Relaxed structures: Pm-3m LuPd(111) on C2/m BiSe2(100)

5 cells of LuPd(111) on 2 of BiSe2(100), with [1-21] along [010]; the film is strained by +1.1% and +0.1% in the plane and −0.4% along its normal. The learned potential PET-MAD placed the film on the substrate, for up to three pairs of terminations. DFT then relaxed up to 6 Å on each side of the interface, with the rest of the substrate held and the rest of the film rigid, and the same atoms of each slab alone.

The interface (32 Bi, 30 Lu, 30 Pd and 64 Se atoms), relaxed in r2SCAN+rVV10:
156
Lattice="-8.3243 0 0 -4.1622 -12.1382 0 0 0 51.2" pbc="T T F"
Se -8.303 -11.641 6.806
Se -4.141 -11.641 6.806
Bi -10.932 -7.872 7.543
Bi -6.77 -7.872 7.543
Se -10.04 -5.537 8.014
Se -5.878 -5.537 8.014
Bi -6.217 -0.064 8.595
Bi -2.055 -0.064 8.595
Se -8.309 -2.194 8.765
Se -4.147 -2.194 8.765
Se -8.895 -8.065 9.415
Se -4.733 -8.065 9.415
Se -8.311 -10.218 10.405
Se -4.149 -10.218 10.405
Se -8.312 -3.223 10.915
Se -4.15 -3.223 10.915
Bi -6.222 -5.235 11.295
Bi -2.059 -5.235 11.295
Se -6.281 -0.433 11.995
Se -2.118 -0.433 11.995
Bi -10.405 -9.893 12.534
Bi -6.243 -9.893 12.534
Se -8.324 -6.965 12.685
Se -4.162 -6.965 12.685
Se -6.243 -4.004 13.767
Se -2.081 -4.004 13.767
Bi -8.324 -1.076 13.918
Bi -4.162 -1.076 13.918
Se -8.324 -10.545 14.489
Se -4.162 -10.545 14.489
Bi -8.324 -5.651 15.077
Bi -4.162 -5.651 15.077
Se -10.405 -7.713 15.417
Se -6.243 -7.713 15.417
Se -6.243 -0.873 16.071
Se -2.081 -0.873 16.071
Se -6.243 -3.046 17.037
Se -2.081 -3.046 17.037
Se -10.405 -8.345 17.691
Se -6.243 -8.345 17.691
Bi -8.324 -10.407 18.03
Bi -4.162 -10.407 18.03
Se -8.324 -5.513 18.619
Se -4.162 -5.513 18.619
Bi -8.324 -2.844 19.19
Bi -4.162 -2.844 19.19
Se -10.405 -12.054 19.341
Se -6.243 -12.054 19.341
Se -8.324 -9.093 20.422
Se -4.162 -9.093 20.422
Bi -10.405 -6.165 20.573
Bi -6.243 -6.165 20.573
Se -6.243 -3.496 21.144
Se -2.081 -3.496 21.144
Bi -10.405 -10.74 21.733
Bi -6.243 -10.74 21.733
Se -8.324 -0.664 22.072
Se -4.162 -0.664 22.072
Se -8.324 -5.962 22.726
Se -4.162 -5.962 22.726
Se -8.324 -8.136 23.692
Se -4.162 -8.136 23.692
Se -8.324 -1.296 24.346
Se -4.162 -1.296 24.346
Bi -6.243 -3.358 24.686
Bi -2.081 -3.358 24.686
Se -10.405 -10.602 25.274
Se -6.243 -10.602 25.274
Bi -10.405 -7.933 25.845
Bi -6.243 -7.933 25.845
Se -8.324 -5.005 25.996
Se -4.162 -5.005 25.996
Se -6.243 -2.044 27.078
Se -2.081 -2.044 27.078
Bi -8.324 -11.254 27.229
Bi -4.162 -11.254 27.229
Se -4.13 -8.573 27.747
Se -8.334 -8.546 27.749
Bi -8.374 -3.744 28.447
Bi -4.244 -3.622 28.448
Se -2.144 -5.701 28.78
Se -6.303 -11.408 29.207
Se -6.241 -5.522 29.484
Se -5.264 -1.194 30.087
Bi -4.539 -8.551 30.545
Bi -7.891 -9.663 30.672
Se -11.297 -10.653 30.776
Se -10.216 -6.933 30.79
Se -0.796 -2.078 30.958
Lu -6.116 -4.882 32.046
Bi -4.007 -0.109 32.339
Bi -6.824 -1.905 32.363
Se -3.713 -3.836 32.546
Se -5.09 -7.195 33.182
Se -5.343 -11.289 33.306
Se -9.588 -8.591 33.317
Lu -2.509 -6.112 33.438
Lu -1.868 -2.001 33.393
Lu -10.942 -11.049 33.52
Se -8.44 -4.795 33.467
Lu -6.935 -9.127 33.862
Pd -8.146 -6.745 35.25
Pd -3.583 -3.994 35.215
Pd -7.977 -1.409 35.209
Pd -8.35 -11.359 35.257
Pd -4.064 -8.944 35.362
Lu -5.215 -1.748 35.781
Lu -5.336 -6.391 35.909
Lu -5.383 -11.372 36.025
Lu -9.158 -4.028 35.978
Lu -9.626 -8.928 36.085
Pd -10.867 -11.418 36.848
Pd -6.794 -8.877 36.783
Pd -2.547 -6.395 36.81
Pd -2.446 -1.697 36.841
Pd -6.522 -4.025 37.136
Lu -3.774 -4.071 37.947
Lu -8.095 -11.387 37.954
Lu -3.974 -8.928 38.003
Lu -8.059 -6.539 37.968
Lu -7.994 -1.607 37.954
Pd -5.267 -6.488 38.825
Pd -5.218 -1.659 38.772
Pd -5.307 -11.408 38.867
Pd -9.465 -8.951 38.909
Pd -9.366 -4.049 38.859
Lu -10.815 -11.373 39.852
Lu -6.653 -8.945 39.852
Lu -2.49 -6.517 39.852
Lu -6.653 -4.09 39.852
Lu -2.49 -1.662 39.852
Pd -8.043 -11.372 40.913
Pd -3.881 -8.944 40.913
Pd -8.043 -6.517 40.913
Pd -3.881 -4.089 40.913
Pd -8.043 -1.662 40.913
Lu -5.267 -11.372 41.747
Lu -9.429 -8.944 41.747
Lu -5.267 -6.517 41.747
Lu -9.429 -4.089 41.747
Lu -5.267 -1.661 41.747
Pd -10.814 -11.372 42.731
Pd -6.652 -8.944 42.731
Pd -2.49 -6.516 42.731
Pd -6.652 -4.089 42.731
Pd -2.49 -1.661 42.731
Lu -8.038 -11.374 43.831
Lu -3.876 -8.947 43.831
Lu -8.038 -6.519 43.831
Lu -3.876 -4.091 43.831
Lu -8.038 -1.664 43.831
Pd -5.252 -11.379 44.376
Pd -9.414 -8.951 44.376
Pd -5.251 -6.523 44.376
Pd -9.414 -4.096 44.376
Pd -5.252 -1.668 44.376

The strained slab of Pm-3m LuPd(111) alone (30 Lu and 30 Pd atoms), relaxed in r2SCAN+rVV10:
60
Lattice="-8.3243 0 0 -4.1622 -12.1382 0 0 0 24" pbc="T T F"
Lu -10.842 -11.357 6.869
Lu -6.679 -8.929 6.869
Lu -2.517 -6.502 6.869
Lu -6.679 -4.074 6.869
Lu -2.517 -1.646 6.869
Pd -8.075 -11.351 7.852
Pd -3.913 -8.923 7.852
Pd -8.075 -6.496 7.852
Pd -3.913 -4.068 7.852
Pd -8.075 -1.64 7.852
Lu -5.296 -11.348 8.771
Lu -9.458 -8.921 8.771
Lu -5.296 -6.493 8.771
Lu -9.458 -4.065 8.771
Lu -5.296 -1.638 8.771
Pd -10.837 -11.353 9.623
Pd -6.675 -8.925 9.623
Pd -2.513 -6.497 9.623
Pd -6.675 -4.07 9.623
Pd -2.513 -1.642 9.623
Lu -8.066 -11.344 10.693
Lu -3.904 -8.916 10.693
Lu -8.066 -6.488 10.693
Lu -3.904 -4.061 10.693
Lu -8.066 -1.633 10.693
Pd -5.288 -11.341 11.618
Pd -9.45 -8.914 11.618
Pd -5.288 -6.486 11.618
Pd -9.45 -4.058 11.618
Pd -5.288 -1.631 11.618
Lu -10.839 -11.344 12.626
Lu -6.676 -8.917 12.626
Lu -2.514 -6.489 12.626
Lu -6.676 -4.061 12.626
Lu -2.514 -1.634 12.626
Pd -8.067 -11.344 13.687
Pd -3.905 -8.916 13.687
Pd -8.067 -6.489 13.687
Pd -3.905 -4.061 13.687
Pd -8.067 -1.633 13.687
Lu -5.291 -11.344 14.521
Lu -9.453 -8.916 14.521
Lu -5.291 -6.488 14.521
Lu -9.453 -4.061 14.521
Lu -5.291 -1.633 14.521
Pd -10.838 -11.343 15.505
Pd -6.676 -8.916 15.505
Pd -2.514 -6.488 15.505
Pd -6.676 -4.06 15.505
Pd -2.514 -1.633 15.505
Lu -8.062 -11.346 16.606
Lu -3.9 -8.918 16.606
Lu -8.062 -6.491 16.606
Lu -3.9 -4.063 16.606
Lu -8.062 -1.636 16.606
Pd -5.275 -11.35 17.15
Pd -9.438 -8.923 17.15
Pd -5.275 -6.495 17.15
Pd -9.438 -4.067 17.15
Pd -5.275 -1.64 17.15

The interface (32 Bi, 30 Lu, 30 Pd and 64 Se atoms), relaxed in r2SCAN+rVV10:
156
Lattice="-8.3243 0 0 -4.1622 -12.1382 0 0 0 51.2" pbc="T T F"
Se -8.303 -11.641 6.676
Se -4.141 -11.641 6.676
Bi -10.932 -7.872 7.412
Bi -6.77 -7.872 7.412
Se -10.04 -5.537 7.883
Se -5.878 -5.537 7.883
Bi -6.217 -0.064 8.464
Bi -2.055 -0.064 8.464
Se -8.309 -2.194 8.634
Se -4.147 -2.194 8.634
Se -8.895 -8.065 9.284
Se -4.733 -8.065 9.284
Se -8.311 -10.218 10.274
Se -4.149 -10.218 10.274
Se -8.312 -3.223 10.784
Se -4.15 -3.223 10.784
Bi -6.222 -5.235 11.164
Bi -2.059 -5.235 11.164
Se -6.281 -0.433 11.864
Se -2.118 -0.433 11.864
Bi -10.405 -9.893 12.404
Bi -6.243 -9.893 12.404
Se -8.324 -6.965 12.554
Se -4.162 -6.965 12.554
Se -6.243 -4.004 13.636
Se -2.081 -4.004 13.636
Bi -8.324 -1.076 13.787
Bi -4.162 -1.076 13.787
Se -8.324 -10.545 14.358
Se -4.162 -10.545 14.358
Bi -8.324 -5.651 14.946
Bi -4.162 -5.651 14.946
Se -10.405 -7.713 15.286
Se -6.243 -7.713 15.286
Se -6.243 -0.873 15.94
Se -2.081 -0.873 15.94
Se -6.243 -3.046 16.906
Se -2.081 -3.046 16.906
Se -10.405 -8.345 17.56
Se -6.243 -8.345 17.56
Bi -8.324 -10.407 17.899
Bi -4.162 -10.407 17.899
Se -8.324 -5.513 18.488
Se -4.162 -5.513 18.488
Bi -8.324 -2.844 19.059
Bi -4.162 -2.844 19.059
Se -10.405 -12.054 19.21
Se -6.243 -12.054 19.21
Se -8.324 -9.093 20.291
Se -4.162 -9.093 20.291
Bi -10.405 -6.165 20.442
Bi -6.243 -6.165 20.442
Se -6.243 -3.496 21.013
Se -2.081 -3.496 21.013
Bi -10.405 -10.74 21.602
Bi -6.243 -10.74 21.602
Se -8.324 -0.664 21.941
Se -4.162 -0.664 21.941
Se -8.324 -5.962 22.595
Se -4.162 -5.962 22.595
Se -8.324 -8.136 23.561
Se -4.162 -8.136 23.561
Se -8.324 -1.296 24.215
Se -4.162 -1.296 24.215
Bi -6.243 -3.358 24.555
Bi -2.081 -3.358 24.555
Se -10.405 -10.602 25.143
Se -6.243 -10.602 25.143
Bi -10.405 -7.933 25.714
Bi -6.243 -7.933 25.714
Se -8.324 -5.005 25.865
Se -4.162 -5.005 25.865
Se -6.243 -2.044 26.947
Se -2.081 -2.044 26.947
Bi -8.324 -11.254 27.098
Bi -4.162 -11.254 27.098
Se -8.304 -8.594 27.663
Se -4.158 -8.588 27.706
Bi -4.134 -3.622 28.217
Bi -8.224 -3.81 28.281
Se -2.099 -5.759 28.501
Se -6.298 -5.754 28.888
Se -10.426 -11.121 29.151
Se -6.083 -11.12 29.336
Se -6.112 -1.171 30.073
Se -2.045 -1.027 30.615
Se -10.317 -6.704 30.659
Bi -3.719 -8.921 30.88
Bi -7.392 -7.147 31.021
Bi -8.375 -11.972 31.711
Se -4.932 -6.924 32.338
Se -7.862 -4.829 32.498
Se -6.293 -10.325 33.113
Bi -7.284 -1.136 33.107
Se -10.34 -8.761 33.321
Se -3.034 -3.347 33.325
Pd -4.664 -1.44 33.948
Pd -3.867 -10.766 34.064
Pd -7.914 -8.557 34.237
Pd -3.836 -5.693 34.206
Lu -1.877 -0.76 34.194
Pd -8.816 -3.168 34.29
Lu -5.942 -3.968 34.422
Lu -9.406 -6.162 34.461
Lu -5.248 -8.301 34.703
Lu -9.477 -11.014 34.786
Pd -2.757 -3.761 35.921
Pd -6.904 -1.455 35.929
Pd -6.84 -10.864 36.021
Pd -11.042 -8.592 35.952
Pd -6.893 -6.223 35.995
Lu -4.071 -11.073 36.743
Lu -4.171 -1.398 36.741
Lu -8.361 -3.729 36.842
Lu -8.238 -8.538 36.882
Lu -4.059 -6.082 36.864
Pd -1.387 -1.289 37.528
Pd -5.564 -3.759 37.635
Pd -9.661 -11.032 37.669
Pd -5.446 -8.598 37.713
Pd -9.662 -6.177 37.66
Lu -6.881 -11.064 38.733
Lu -11.057 -8.597 38.736
Lu -6.911 -1.318 38.742
Lu -6.887 -6.134 38.763
Lu -2.745 -3.699 38.767
Pd -4.123 -11.013 39.705
Pd -8.285 -8.585 39.705
Pd -4.123 -6.158 39.705
Pd -8.285 -3.73 39.705
Pd -4.123 -1.303 39.705
Lu -9.669 -11.013 40.651
Lu -5.507 -8.585 40.651
Lu -9.669 -6.158 40.651
Lu -5.507 -3.73 40.651
Lu -1.345 -1.302 40.651
Pd -6.896 -11.011 41.765
Pd -11.058 -8.584 41.765
Pd -6.896 -6.156 41.765
Pd -2.734 -3.729 41.765
Pd -6.896 -1.301 41.765
Lu -4.121 -11.013 42.593
Lu -8.283 -8.585 42.593
Lu -4.121 -6.158 42.593
Lu -8.283 -3.73 42.593
Lu -4.121 -1.302 42.593
Pd -9.672 -11.015 43.526
Pd -5.51 -8.588 43.526
Pd -9.672 -6.16 43.526
Pd -5.51 -3.732 43.526
Pd -1.348 -1.305 43.526
Lu -6.902 -11.012 44.535
Lu -11.064 -8.584 44.535
Lu -6.902 -6.157 44.535
Lu -2.74 -3.729 44.535
Lu -6.902 -1.301 44.535

The strained slab of Pm-3m LuPd(111) alone (30 Lu and 30 Pd atoms), relaxed in r2SCAN+rVV10:
60
Lattice="-8.3243 0 0 -4.1622 -12.1382 0 0 0 24" pbc="T T F"
Pd -4.155 -11.054 6.865
Pd -8.318 -8.623 6.865
Pd -4.155 -6.199 6.865
Pd -8.318 -3.767 6.865
Pd -4.159 -1.343 6.865
Lu -9.682 -11.048 7.388
Lu -5.52 -8.622 7.388
Lu -9.682 -6.192 7.388
Lu -5.521 -3.768 7.388
Lu -1.361 -1.337 7.388
Pd -6.907 -11.045 8.473
Pd -11.068 -8.618 8.472
Pd -6.906 -6.19 8.473
Pd -2.745 -3.762 8.472
Pd -6.907 -1.335 8.47
Lu -4.125 -11.046 9.453
Lu -8.287 -8.617 9.454
Lu -4.125 -6.191 9.453
Lu -8.287 -3.761 9.453
Lu -4.127 -1.335 9.454
Pd -9.668 -11.045 10.297
Pd -5.506 -8.619 10.296
Pd -9.668 -6.189 10.297
Pd -5.506 -3.764 10.297
Pd -1.345 -1.335 10.297
Lu -6.9 -11.041 11.337
Lu -11.062 -8.614 11.337
Lu -6.9 -6.186 11.337
Lu -2.738 -3.759 11.337
Lu -6.901 -1.331 11.337
Pd -4.127 -11.042 12.329
Pd -8.289 -8.614 12.329
Pd -4.127 -6.186 12.329
Pd -8.289 -3.759 12.329
Pd -4.127 -1.331 12.329
Lu -9.674 -11.041 13.276
Lu -5.511 -8.614 13.276
Lu -9.674 -6.186 13.276
Lu -5.511 -3.759 13.276
Lu -1.349 -1.331 13.276
Pd -6.9 -11.04 14.389
Pd -11.062 -8.612 14.389
Pd -6.9 -6.185 14.389
Pd -2.738 -3.757 14.389
Pd -6.9 -1.329 14.389
Lu -4.125 -11.041 15.218
Lu -8.287 -8.614 15.218
Lu -4.125 -6.186 15.218
Lu -8.287 -3.759 15.218
Lu -4.125 -1.331 15.218
Pd -9.677 -11.044 16.151
Pd -5.514 -8.616 16.151
Pd -9.677 -6.189 16.151
Pd -5.514 -3.761 16.151
Pd -1.352 -1.333 16.151
Lu -6.906 -11.041 17.159
Lu -11.068 -8.613 17.159
Lu -6.906 -6.185 17.159
Lu -2.744 -3.757 17.159
Lu -6.906 -1.33 17.159
